Relaxed structures from a DFT study of the asymmetric 52.2° grain boundary (5 -11 3)/(-5 -9 7) (Σ31) in CsCl-type NiAl

They can include metastable forms and reference structures, such as a clean host or a free molecule. Learned potentials proposed many of the starting structures, and made any amorphous part.

A form of the boundary (133 Al and 133 Ni atoms), relaxed in r2SCAN:
266
Lattice="7.0148 0 0.0056 1.1691 14.5555 -0.0112 0.1636 6.5983 31.2541" pbc="T T T"
Ni 0 0 0
Al 5.828 4.605 0.142
Ni 4.676 9.193 0.221
Al 3.521 13.806 0.331
Ni 1.149 3.864 0.455
Al 7.016 8.445 0.579
Ni 5.865 13.04 0.693
Al 3.488 3.104 0.823
Ni 2.348 7.706 0.892
Al 1.189 12.3 1.011
Ni 5.825 2.349 1.178
Al 4.673 6.946 1.292
Ni 3.526 11.539 1.351
Al 1.16 1.605 1.502
Ni 7.023 6.193 1.619
Al 5.855 10.784 1.711
Ni 3.499 0.848 1.86
Al 2.349 5.454 1.953
Ni 1.19 10.05 2.051
Al 7.014 14.653 2.181
Ni 4.666 4.679 2.35
Al 3.52 9.287 2.409
Ni 2.348 13.905 2.496
Al 7.001 3.944 2.659
Ni 5.86 8.536 2.792
Al 4.68 13.141 2.856
Ni 2.314 3.196 3.009
Al 1.192 7.802 3.091
Ni 7.031 12.395 3.188
Al 4.641 2.426 3.363
Ni 3.52 7.043 3.515
Al 2.354 11.653 3.531
Ni 6.992 1.706 3.689
Al 5.842 6.292 3.811
Ni 4.689 10.886 3.894
Al 2.325 0.937 4.036
Ni 1.18 5.55 4.087
Al 7.033 10.157 4.231
Ni 5.838 14.727 4.361
Al 3.462 4.762 4.529
Ni 2.336 9.432 4.58
Al 1.172 13.997 4.684
Ni 5.78 3.994 4.848
Al 4.666 8.674 4.961
Ni 3.513 13.206 5.036
Al 1.148 3.288 5.201
Ni 7.065 7.949 5.263
Al 5.884 12.489 5.371
Ni 3.474 2.527 5.604
Al 2.367 7.162 5.673
Ni 1.196 11.734 5.682
Al 5.788 1.742 5.906
Ni 4.64 6.286 5.985
Al 3.564 11.004 6.09
Al 7.027 5.575 6.178
Ni 2.303 15.591 6.197
Ni 6.015 10.33 6.437
Al 4.688 14.77 6.543
Ni 2.32 4.893 6.758
Al 1.357 9.593 6.937
Ni 6.998 14.041 6.875
Al 4.584 4.07 7.204
Al 5.728 8.001 7.245
Al 2.316 13.358 7.17
Ni 6.905 3.332 7.345
Ni 0.996 7.184 7.63
Ni 4.883 12.47 7.582
Al 2.289 2.525 7.73
Ni 4.206 9.939 8.125
Ni 4.619 1.749 8.181
Ni 5.978 5.728 8.222
Ni 7.571 11.949 8.211
Al 3.107 7.866 8.36
Al 8.154 15.613 8.372
Ni 3.757 14.562 8.718
Al 1.092 4.774 8.864
Al 6.459 9.958 8.873
Al 3.017 11.864 9.137
Al 6.197 13.934 9.249
Ni 1.841 9.736 9.442
Ni 5.277 7.822 9.483
Al 4.099 5.699 9.604
Ni 3.077 3.575 9.797
Al 5.593 3.351 9.896
Al 0.678 7.6 9.979
Ni 5.318 11.771 10.012
Ni 1.678 13.823 10.079
Al 2.959 16.116 10.225
Al 4.141 9.661 10.496
Ni 6.533 5.565 10.555
Al 7.68 11.64 10.681
Ni 5.302 15.869 10.723
Ni 3.041 7.519 10.884
Al 4.073 13.694 11.074
Ni 6.537 9.469 11.244
Ni 0.641 3.331 11.328
Al 1.916 5.391 11.26
Al 7.646 15.629 11.451
Ni 2.989 11.522 11.585
Al 5.375 7.329 11.761
Ni 6.461 13.522 11.774
Ni 4.246 5.126 11.92
Al 1.849 9.331 12.001
Al 3.001 3.049 12.19
Ni 0.745 7.181 12.434
Al 5.336 11.322 12.388
Ni 2.95 15.48 12.502
Ni 5.378 2.861 12.659
Al 1.764 13.314 12.678
Al 6.568 5.017 12.819
Ni 4.173 9.132 12.897
Al 5.313 15.29 13.149
Ni 7.673 11.133 13.156
Al 3.072 6.946 13.266
Ni 4.108 13.135 13.534
Ni 1.889 4.789 13.611
Al 6.556 8.958 13.671
Al 1.798 17.245 13.723
Ni 7.631 15.09 13.926
Al 2.989 10.95 14.011
Ni 5.421 6.778 14.1
Al 4.238 4.611 14.294
Al 6.461 12.944 14.328
Ni 1.888 8.747 14.473
Ni 4.125 17.056 14.604
Ni 5.34 10.761 14.81
Al 2.946 14.892 14.819
Al 0.748 6.601 14.868
Ni 6.591 4.451 15.169
Ni 1.761 12.732 15.157
Al 6.497 16.867 15.234
Al 4.231 8.566 15.293
Al 0.679 10.564 15.63
Ni 5.293 14.745 15.577
Ni 3.079 6.383 15.683
Al 1.875 4.261 16.026
Al 4.141 12.561 15.966
Ni 6.611 8.396 16.102
Ni 1.781 16.676 16.091
Al 5.426 6.236 16.44
Ni 3.032 10.367 16.449
Al 7.624 14.527 16.392
Ni 4.247 4.072 16.656
Ni 6.484 12.381 16.787
Al 1.911 8.184 16.932
Al 4.135 16.517 16.965
Al 5.383 10.178 17.249
Ni 2.952 14.35 17.16
Ni 0.741 6.037 17.333
Al 6.574 3.883 17.537
Al 1.816 12.17 17.588
Ni 6.483 16.338 17.648
Ni 4.264 7.992 17.726
Al 5.3 14.182 17.993
Al 3.059 5.838 18.111
Ni 0.699 9.995 18.103
Ni 4.199 11.996 18.363
Al 1.804 16.111 18.44
Al 6.608 7.814 18.582
Ni 2.994 18.266 18.601
Ni 5.422 5.647 18.757
Ni 7.627 13.947 18.826
Al 3.037 9.806 18.871
Al 5.371 18.079 19.07
Al 6.523 11.797 19.259
Ni 4.126 16.002 19.339
Ni 1.912 7.605 19.486
Al 2.997 13.799 19.499
Ni 5.384 9.606 19.675
Al 0.727 5.499 19.808
Ni 7.731 17.797 19.931
Ni 1.835 11.659 20.016
Al 6.457 15.737 20
Al 4.299 7.434 20.186
Ni 5.331 13.609 20.376
Ni 3.07 5.259 20.537
Al 0.692 9.488 20.578
Ni 1.839 15.562 20.705
Al 4.232 11.467 20.764
Al 5.414 5.011 21.035
Ni 6.694 7.305 21.18
Ni 3.054 9.357 21.247
Al 7.694 13.528 21.28
Al 2.779 17.777 21.364
Ni 5.295 17.553 21.463
Al 4.273 15.429 21.656
Ni 6.531 11.392 21.817
Ni 3.096 13.306 21.776
Al 2.175 7.193 22.011
Al 5.355 9.264 22.122
Al 1.913 11.17 22.386
Al 7.28 16.354 22.396
Ni 4.615 6.566 22.542
Al 0.218 5.515 22.887
Al 5.265 13.262 22.899
Ni 0.801 9.179 23.048
Ni 2.394 15.4 23.038
Ni 4.166 11.189 23.135
Ni 3.753 19.379 23.078
Al 6.083 18.603 23.53
Ni 7.376 13.944 23.63
Ni 3.489 8.658 23.678
Ni 1.467 17.796 23.915
Al 2.644 13.127 24.015
Al 6.056 7.77 24.089
Al 3.788 17.058 24.056
Al 7.015 11.535 24.323
Ni 1.374 7.087 24.385
Ni 6.053 16.235 24.501
Al 3.684 6.358 24.717
Ni 2.358 10.798 24.823
Ni 6.069 5.536 25.063
Al 1.346 15.553 25.081
Al 4.808 10.124 25.169
Ni 3.732 14.842 25.274
Al 2.585 19.386 25.354
Ni 7.177 9.394 25.577
Al 6.005 13.966 25.587
Ni 4.898 18.601 25.656
Al 2.488 8.639 25.889
Ni 1.307 13.178 25.996
Al 7.225 17.84 26.059
Ni 4.859 7.922 26.224
Al 3.707 12.454 26.298
Ni 2.592 17.134 26.412
Al 7.2 7.131 26.575
Ni 6.036 11.696 26.68
Al 4.91 16.366 26.73
Ni 2.534 6.401 26.898
Al 1.34 10.971 27.029
Ni 7.193 15.578 27.172
Al 6.047 20.191 27.223
Ni 3.683 10.242 27.365
Al 2.53 14.836 27.449
Ni 1.38 19.422 27.57
Al 6.019 9.475 27.728
Ni 4.852 14.085 27.744
Al 3.731 18.702 27.896
Ni 1.341 8.733 28.072
Al 7.18 13.326 28.168
Ni 6.058 17.931 28.25
Al 3.692 7.987 28.403
Ni 2.513 12.592 28.468
Al 1.372 17.184 28.6
Ni 6.025 7.223 28.763
Al 4.852 11.841 28.851
Ni 3.706 16.449 28.909
Al 1.358 6.475 29.078
Ni 7.182 11.078 29.209
Al 6.023 15.674 29.306
Ni 4.873 20.28 29.4
Al 2.517 10.343 29.548
Ni 1.349 14.934 29.64
Al 7.212 19.522 29.757
Ni 4.846 9.589 29.909
Al 3.699 14.182 29.968
Ni 2.547 18.779 30.081
Al 7.183 8.828 30.248
Ni 6.024 13.421 30.368
Al 4.884 18.024 30.436
Ni 2.507 8.088 30.567
Al 1.356 12.683 30.68
Ni 7.224 17.264 30.805
Al 4.851 7.322 30.928
Ni 3.696 11.935 31.039
Al 2.544 16.523 31.117

A form of the boundary (131 Al and 131 Ni atoms), relaxed in r2SCAN:
262
Lattice="7.0148 0 -0.0019 1.1691 14.5555 -0.0058 -3.2483 -4.1108 30.7889" pbc="T T T"
Al 0 0 0
Ni 5.91 4.545 0.032
Al 4.633 9.247 0.301
Al 1.227 3.804 0.368
Ni 3.484 13.834 0.362
Ni 6.985 8.477 0.62
Ni 3.551 3.039 0.722
Al 5.804 13.076 0.77
Al 2.328 7.719 0.926
Al 5.876 2.3 1.084
Ni 1.124 12.344 1.116
Ni 4.697 6.956 1.225
Ni 1.211 1.564 1.44
Al 7.043 6.179 1.529
Al 3.476 11.609 1.475
Ni 2.381 5.41 1.839
Ni 5.811 10.856 1.842
Al 3.517 0.823 1.854
Al 1.126 10.092 2.147
Al 4.737 4.662 2.164
Ni 5.819 0.067 2.252
Ni 7.074 3.878 2.52
Ni 3.47 9.353 2.469
Al 2.314 13.889 2.605
Al 5.813 8.594 2.785
Al 2.405 3.143 2.944
Ni 1.127 7.813 3.077
Ni 4.668 13.207 3.059
Ni 4.755 2.397 3.261
Al 3.51 7.093 3.351
Al 6.967 12.433 3.369
Al 0.026 1.643 3.611
Ni 5.878 6.325 3.66
Ni 2.288 11.658 3.68
Ni 2.301 0.909 4.02
Al 1.147 5.483 3.98
Al 4.65 10.937 4.01
Ni 3.548 4.868 4.222
Ni 6.964 10.182 4.355
Al 2.288 9.39 4.646
Al 4.574 0.279 4.674
Al 5.859 4.052 4.674
Ni -0.098 -0.559 4.848
Ni 1.136 3.272 5.032
Ni 4.7 8.697 4.998
Al 3.457 13.228 5.212
Ni 3.507 2.643 5.323
Al 7.01 7.916 5.317
Ni 2.252 6.991 5.396
Ni 5.813 12.477 5.645
Ni 6.016 1.901 5.74
Al 4.723 6.364 5.724
Al 1.181 11.669 5.891
Al 1.246 1.04 6.25
Ni 0.073 5.683 6.208
Ni 3.65 10.817 6.195
Al 2.532 4.755 6.363
Al 6.092 10.166 6.759
Ni 5.01 4.161 6.87
Al 3.248 8.413 6.916
Al 5.749 -0.567 7.294
Ni 3.142 -0.262 7.318
Al 4.261 1.855 7.316
Al 0.431 3.622 7.421
Ni 5.535 7.858 7.473
Al 2.962 12.345 7.794
Ni 1.802 10.1 7.898
Ni -0.434 1.55 8.13
Al 0.831 7.698 8.059
Al 4.137 5.929 8.196
Ni 5.372 12.092 8.259
Ni 3.046 3.703 8.467
Ni 6.497 5.652 8.727
Al 1.941 1.537 8.765
Al 4.183 9.97 8.754
Ni 0.672 -0.536 9.041
Al 0.642 11.858 9.121
Al 5.391 3.507 9.226
Ni 3.014 7.801 9.229
Ni 6.574 9.663 9.232
Al 1.839 5.518 9.513
Ni 4.25 1.359 9.596
Al 3.065 -0.765 9.741
Ni 0.752 3.372 9.883
Al 5.388 7.563 9.93
Ni 2.972 11.705 10.107
Al 1.789 9.547 10.327
Ni 5.395 -0.937 10.409
Al -0.419 1.217 10.428
Ni 4.217 5.337 10.469
Ni 0.699 7.344 10.641
Al 5.384 11.462 10.73
Al 3.069 3.154 10.813
Ni 1.944 0.972 11.134
Al -0.441 5.162 11.15
Ni 4.133 9.345 11.152
Al 0.687 -1.114 11.413
Ni 5.416 2.996 11.63
Al 3.013 7.166 11.582
Ni 0.66 11.311 11.616
Al 4.272 0.804 11.934
Al 6.508 9.136 11.887
Ni 1.899 4.977 11.963
Ni 3.058 -1.347 12.148
Al 0.753 2.81 12.365
Ni 5.366 6.962 12.353
Al 2.991 11.101 12.474
Ni -0.404 0.654 12.793
Al 4.224 4.787 12.826
Ni 1.799 8.956 12.77
Al 5.385 -1.499 12.938
Al 0.686 6.781 13.13
Ni 3.091 2.597 13.202
Ni 5.347 10.903 13.159
Al 1.927 0.445 13.518
Ni -0.442 4.609 13.584
Al 4.162 8.763 13.576
Ni 0.682 -1.674 13.833
Al 5.43 2.43 14.014
Ni 3.011 6.599 13.997
Al 0.656 10.729 14.046
Ni 4.272 0.25 14.322
Ni -0.509 8.567 14.334
Al 1.895 4.409 14.382
Al 3.057 -1.888 14.558
Ni 0.768 2.241 14.801
Al 5.365 6.403 14.781
Ni 2.989 10.559 14.877
Al -0.423 0.09 15.169
Ni 4.232 4.226 15.227
Al 1.823 8.393 15.188
Ni 6.555 12.494 15.385
Al 3.104 2.04 15.599
Ni 0.695 6.207 15.56
Al 5.35 10.343 15.617
Ni 1.938 -0.126 15.909
Al -0.438 4.03 16.005
Ni 4.159 8.192 15.985
Al 1.87 12.321 16.228
Al 3.032 6.024 16.404
Ni 5.436 1.866 16.452
Ni 0.655 10.183 16.465
Al 4.271 -0.296 16.741
Ni 1.916 3.834 16.79
Al -0.503 8.003 16.773
Ni 4.245 12.107 16.954
Al 0.765 1.67 17.211
Ni 5.369 5.824 17.202
Al 3 9.988 17.268
Ni -0.42 -0.47 17.628
Ni 1.836 7.836 17.584
Al 4.241 3.653 17.656
Al -0.458 11.932 17.848
Ni 3.128 1.477 18.016
Al 0.703 5.646 17.961
Ni 5.331 9.779 17.994
Al 1.936 -0.668 18.312
Ni -0.439 3.471 18.434
Al 4.174 7.623 18.422
Ni 1.869 11.78 18.638
Ni 3.028 5.457 18.824
Al -1.581 1.297 18.899
Al 0.655 9.629 18.852
Ni 4.267 -0.878 19.171
Al 1.914 3.268 19.205
Ni -0.489 7.437 19.157
Al 4.24 11.547 19.374
Ni 0.794 1.088 19.634
Al 5.368 5.271 19.636
Ni 2.983 9.461 19.652
Al 1.859 7.279 19.974
Al -0.457 -1.029 20.057
Ni 4.228 3.089 20.145
Ni 0.71 5.096 20.317
Al 5.346 9.216 20.359
Ni -0.468 11.37 20.377
Al 3.139 0.886 20.459
Ni 1.955 -1.272 20.679
Al -0.461 2.87 20.856
Ni 4.175 7.061 20.903
Al 1.862 11.198 21.045
Ni 0.677 9.074 21.19
Al 3.088 4.915 21.274
Ni -1.647 0.77 21.554
Ni 1.913 2.632 21.557
Al -0.464 6.926 21.56
Al 4.285 -1.425 21.665
Ni 4.255 10.969 21.746
Al 0.744 0.463 22.033
Al 2.987 8.897 22.021
Ni -1.57 4.781 22.059
Ni 1.881 6.73 22.32
Ni -0.445 -1.659 22.527
Al 0.79 4.504 22.59
Al 4.096 2.735 22.728
Ni 5.361 8.883 22.656
Ni 3.125 0.333 22.888
Al 1.965 -1.912 22.993
Ni -0.608 2.575 23.313
Al 4.496 6.811 23.366
Al 0.666 8.578 23.47
Ni 1.785 10.695 23.469
Al -0.822 11 23.492
Al 1.679 2.02 23.87
Ni -0.083 6.272 23.917
Al -1.165 0.267 24.027
Al 2.395 5.679 24.424
Al 3.681 9.393 24.537
Ni 1.278 -0.384 24.591
Ni 4.854 4.751 24.578
Al 3.746 -1.236 24.895
Ni -1.089 8.532 25.046
Ni -0.886 -2.044 25.141
Al 0.204 4.069 25.063
Ni 2.675 3.442 25.39
Al -2.083 2.517 25.47
Ni 1.42 7.79 25.464
Al 1.47 -2.795 25.575
Ni 0.227 1.736 25.789
Ni 3.791 7.161 25.754
Ni 5.025 10.992 25.938
Al 2.639 1.043 26.141
Al -0.932 6.381 26.112
Al 0.353 10.154 26.113
Ni -2.036 0.251 26.432
Ni 1.379 5.565 26.564
Al 0.277 -0.504 26.777
Al 3.78 4.95 26.806
Ni 2.626 9.525 26.766
Ni 2.639 -1.225 27.106
Ni -0.951 4.108 27.127
Al 4.901 8.79 27.175
Al -2.04 -2 27.418
Al 1.417 3.34 27.435
Ni 0.172 8.037 27.525
Ni 0.259 -2.774 27.727
Ni 3.8 2.62 27.71
Al 2.522 7.29 27.842
Al -0.886 1.839 28.002
Al 2.613 -3.456 28.182
Ni 1.457 1.081 28.318
Ni -2.146 6.555 28.266
Ni -0.892 10.367 28.534
Al 3.801 0.341 28.639
Al 0.19 5.771 28.623
Ni -0.884 -0.423 28.944
Ni 2.546 5.023 28.947
Al 1.41 9.611 28.932
Al 1.451 -1.176 29.311
Al -2.116 4.254 29.258
Ni 3.716 8.869 29.346
Ni 0.23 3.477 29.562
Ni 3.804 -1.911 29.67
Al -0.949 8.134 29.702
Al 2.599 2.714 29.86
Al -0.877 -2.643 30.017
Ni 1.376 7.394 30.064
Ni -2.058 1.956 30.166
Ni 1.443 -3.401 30.425
Al 3.7 6.629 30.419
Al 0.294 1.186 30.486
Ni -0.983 5.888 30.754

A form of the boundary (136 Al and 136 Ni atoms), relaxed in r2SCAN:
272
Lattice="7.0148 0 -0.0003 1.1691 14.5555 0.0086 -3.2096 -3.0591 31.8883" pbc="T T T"
Ni 0.633 1.884 0.16
Al 2.865 11.901 0.19
Al 6.442 6.519 0.33
Al 2.957 1.158 0.524
Ni 1.784 5.763 0.644
Ni 5.197 11.169 0.559
Ni 5.278 0.411 0.927
Al 7.555 10.41 0.869
Al 4.134 5.004 0.975
Ni 2.89 9.644 1.197
Ni 6.495 4.239 1.314
Al 1.734 14.216 1.303
Al 5.236 8.898 1.527
Al 1.824 3.496 1.626
Ni 4.06 13.476 1.669
Ni 0.578 8.145 1.85
Ni 4.172 2.719 1.992
Al 6.39 12.745 2.055
Al 2.919 7.382 2.169
Al 6.488 1.988 2.363
Ni 1.685 12.005 2.406
Ni 5.272 6.628 2.512
Ni 1.802 1.221 2.684
Al 4.031 11.256 2.747
Al 0.612 5.887 2.811
Al 4.102 0.48 3.11
Ni 2.965 5.124 3.134
Ni 6.396 10.52 3.069
Al 5.322 4.353 3.448
Al 1.701 9.751 3.389
Ni 6.39 -0.244 3.59
Ni 4.05 8.978 3.696
Ni 0.668 3.639 3.764
Al 2.89 13.555 3.876
Al 6.43 8.254 4.011
Al 2.953 2.812 4.115
Ni 5.244 12.86 4.331
Ni 1.732 7.52 4.351
Ni 5.306 2.028 4.529
Al 4.072 6.753 4.689
Al 7.518 12.1 4.718
Al 0.699 1.389 4.841
Ni 2.753 11.292 4.935
Ni 6.467 6.028 4.987
Al 5.208 10.541 5.174
Ni 3 0.573 5.296
Al 1.774 5.285 5.322
Ni 4.047 4.429 5.457
Ni 0.555 9.8 5.633
Al 6.498 3.717 5.85
Al 2.941 9.021 5.914
Al 5.224 -0.241 6.136
Ni 1.783 13.8 6.075
Ni 5.45 8.204 6.195
Ni 1.826 3.082 6.266
Al 3.917 12.757 6.421
Al 4.149 2.407 6.599
Al 0.857 7.555 6.739
Ni -0.331 1.555 6.917
Al 5.1 5.813 6.969
Ni 6.093 11.87 7.031
Ni 0.386 5.297 7.412
Al 1.562 11.525 7.369
Al 2.022 0.917 7.465
Al 4.794 9.855 7.698
Ni 3.619 7.574 7.879
Al 2.632 5.216 8.022
Ni 5.747 3.525 8.062
Ni 0.143 9.573 8.185
Ni 4.794 1.181 8.412
Ni 0.426 13.481 8.508
Al 5.006 13.668 8.643
Ni 1.241 3.165 8.668
Al 5.975 7.486 8.726
Ni 3.705 11.644 8.795
Al 2.469 9.371 9.017
Al 0.062 1.125 9.192
Ni 4.718 5.401 9.25
Ni 1.35 7.159 9.213
Al 3.677 3.09 9.4
Al 6.072 11.424 9.518
Ni 2.54 0.959 9.834
Al 0.075 5.041 9.801
Ni 4.814 9.278 10.009
Ni 1.367 11.271 10.021
Al 2.467 13.409 9.986
Al 3.582 7.124 10.31
Ni 5.985 2.882 10.399
Ni 2.449 4.898 10.58
Al 0.186 9.058 10.632
Al 4.84 0.712 10.701
Ni 4.733 13.118 10.952
Al 1.34 2.745 11.069
Ni 5.954 6.9 11.106
Al 3.581 11.021 11.174
Ni 0.199 0.583 11.513
Al 4.798 4.721 11.533
Ni 2.472 8.871 11.54
Al 0.164 12.959 11.543
Al 1.289 6.697 11.817
Ni 3.675 2.545 11.866
Ni 5.951 10.837 11.944
Al 2.513 0.389 12.228
Ni 0.154 4.546 12.26
Al 4.795 8.675 12.37
Ni 2.453 12.816 12.466
Al 6.012 2.362 12.725
Ni 3.607 6.513 12.742
Al 1.274 10.657 12.708
Ni 4.861 0.135 13.016
Al 2.48 4.349 13.071
Ni 0.131 8.484 13.064
Al 4.808 12.587 13.298
Ni 1.361 2.177 13.488
Al 5.979 6.327 13.521
Ni 3.587 10.468 13.6
Al 0.171 0.016 13.84
Ni 4.805 4.161 13.926
Al 2.447 8.302 13.952
Ni 0.152 12.409 14.019
Al 3.695 1.976 14.284
Ni 1.314 6.138 14.289
Al 5.965 10.264 14.37
Ni 2.526 -0.173 14.621
Al 0.153 3.977 14.699
Ni 4.792 8.108 14.779
Al 2.459 12.247 14.879
Ni -0.993 1.8 15.117
Al 3.644 5.944 15.157
Ni 1.276 10.103 15.172
Al 4.853 -0.368 15.422
Ni 2.495 3.768 15.501
Al 0.135 7.924 15.539
Ni 4.788 12.039 15.666
Al 1.356 1.618 15.887
Ni 5.994 5.758 15.945
Al 3.617 9.897 16.003
Ni 0.185 -0.523 16.224
Al 4.838 3.591 16.351
Ni 2.478 7.747 16.389
Al 0.12 11.883 16.468
Ni 3.697 1.412 16.718
Al 1.329 5.571 16.733
Ni 5.966 9.715 16.773
Al 2.514 -0.731 17.011
Ni 0.181 3.407 17.111
Al 4.82 7.538 17.191
Ni 2.447 11.689 17.269
Al -0.992 1.252 17.52
Ni 3.659 5.377 17.601
Al 1.278 9.54 17.606
Ni 4.821 -0.893 17.871
Al 2.526 3.213 17.938
Ni 0.168 7.354 17.964
Al 4.802 11.5 18.05
Ni 1.386 1.047 18.29
Al -1.006 5.189 18.369
Ni 3.612 9.338 18.402
Al 0.165 -1.072 18.592
Ni 4.842 3.031 18.826
Al 2.493 7.167 18.819
Ni 0.112 11.381 18.874
Ni 1.366 5.002 19.148
Al 3.699 0.859 19.182
Al -1.039 9.154 19.165
Ni 2.52 -1.3 19.424
Al 0.177 2.84 19.52
Ni 4.819 6.969 19.63
Al 2.46 11.126 19.662
Ni -0.978 0.679 19.946
Ni 1.298 8.97 20.024
Al 3.684 4.818 20.073
Al 4.809 -1.443 20.347
Ni 2.501 2.644 20.35
Al 0.175 6.794 20.357
Ni 4.774 10.932 20.377
Al 1.392 0.494 20.716
Ni -0.981 4.616 20.784
Al 3.633 8.771 20.821
Ni 0.24 -1.603 20.938
Al 0.133 10.803 21.189
Al 4.787 2.457 21.258
Ni 2.524 6.617 21.31
Ni -1.012 8.634 21.491
Al 1.391 4.392 21.58
Al 2.506 -1.894 21.904
Ni 3.606 0.245 21.869
Ni 0.159 2.238 21.881
Al 4.898 6.474 22.089
Ni 2.433 10.556 22.056
Al -1.099 0.091 22.372
Al 1.296 8.425 22.49
Ni 0.255 6.115 22.64
Ni 3.623 4.356 22.677
Al 4.911 10.391 22.698
Al 2.504 2.144 22.873
Ni 1.268 -0.129 23.095
Al -0.033 -2.153 23.247
Al -1.002 4.029 23.164
Ni 3.732 8.351 23.222
Ni 4.547 -1.966 23.382
Ni 0.179 10.334 23.478
Ni 4.83 1.942 23.705
Ni -0.774 7.99 23.828
Al 2.341 6.3 23.868
Ni 1.354 3.941 24.011
Al 0.179 1.66 24.192
Al 2.951 10.598 24.425
Al 3.411 -0.01 24.521
Ni 4.587 6.219 24.477
Ni -1.12 -0.355 24.859
Al -0.127 5.702 24.921
Ni 5.304 9.96 24.973
Al 4.116 3.961 25.151
Al 0.824 9.108 25.291
Al 1.056 -1.242 25.469
Ni 3.147 8.433 25.623
Ni -0.477 3.311 25.695
Ni 3.19 -2.284 25.815
Al -0.251 11.756 25.754
Al 2.032 2.494 25.976
Al -1.525 7.799 26.04
Ni 4.418 1.715 26.257
Ni 0.926 7.087 26.433
Al 3.199 6.231 26.568
Ni 1.973 10.942 26.594
Al -0.235 0.974 26.716
Ni -1.494 5.487 26.903
Ni 2.22 0.223 26.955
Al 4.274 10.127 27.049
Al -2.545 -0.584 27.172
Al 0.901 4.763 27.201
Ni -0.333 9.488 27.361
Ni 3.241 3.995 27.539
Ni -0.271 -1.345 27.559
Al 2.02 8.703 27.775
Al -1.457 3.262 27.879
Al 2.083 -2.04 28.014
Ni 4.305 7.876 28.126
Ni 0.923 2.537 28.194
Ni -1.417 11.759 28.3
Al -0.349 7.163 28.442
Al 3.272 1.764 28.501
Ni -1.423 0.996 28.821
Ni 2.008 6.392 28.756
Al 0.871 11.035 28.78
Al 0.942 0.259 29.143
Al 4.361 5.629 29.079
Ni 3.171 10.294 29.206
Ni -0.299 4.887 29.378
Ni 3.288 -0.489 29.484
Al -1.515 9.527 29.527
Al 2.054 4.133 29.721
Al -1.417 -1.23 29.835
Ni 0.801 8.797 29.898
Ni 4.395 3.37 30.04
Ni 0.913 -1.961 30.221
Al 3.149 8.019 30.264
Al -0.263 2.617 30.363
Al 3.239 -2.7 30.587
Ni -1.522 7.277 30.576
Ni 2.083 1.871 30.693
Al 0.839 6.511 30.915
Al -2.582 1.106 31.021
Ni -0.305 11.104 30.963
Ni 3.189 5.753 31.246
Ni -0.224 0.346 31.331
Al 2.016 10.358 31.366
Al -1.469 4.996 31.56
Al 2.108 -0.385 31.7
Ni 4.34 9.631 31.73
Ni 0.882 4.219 31.888
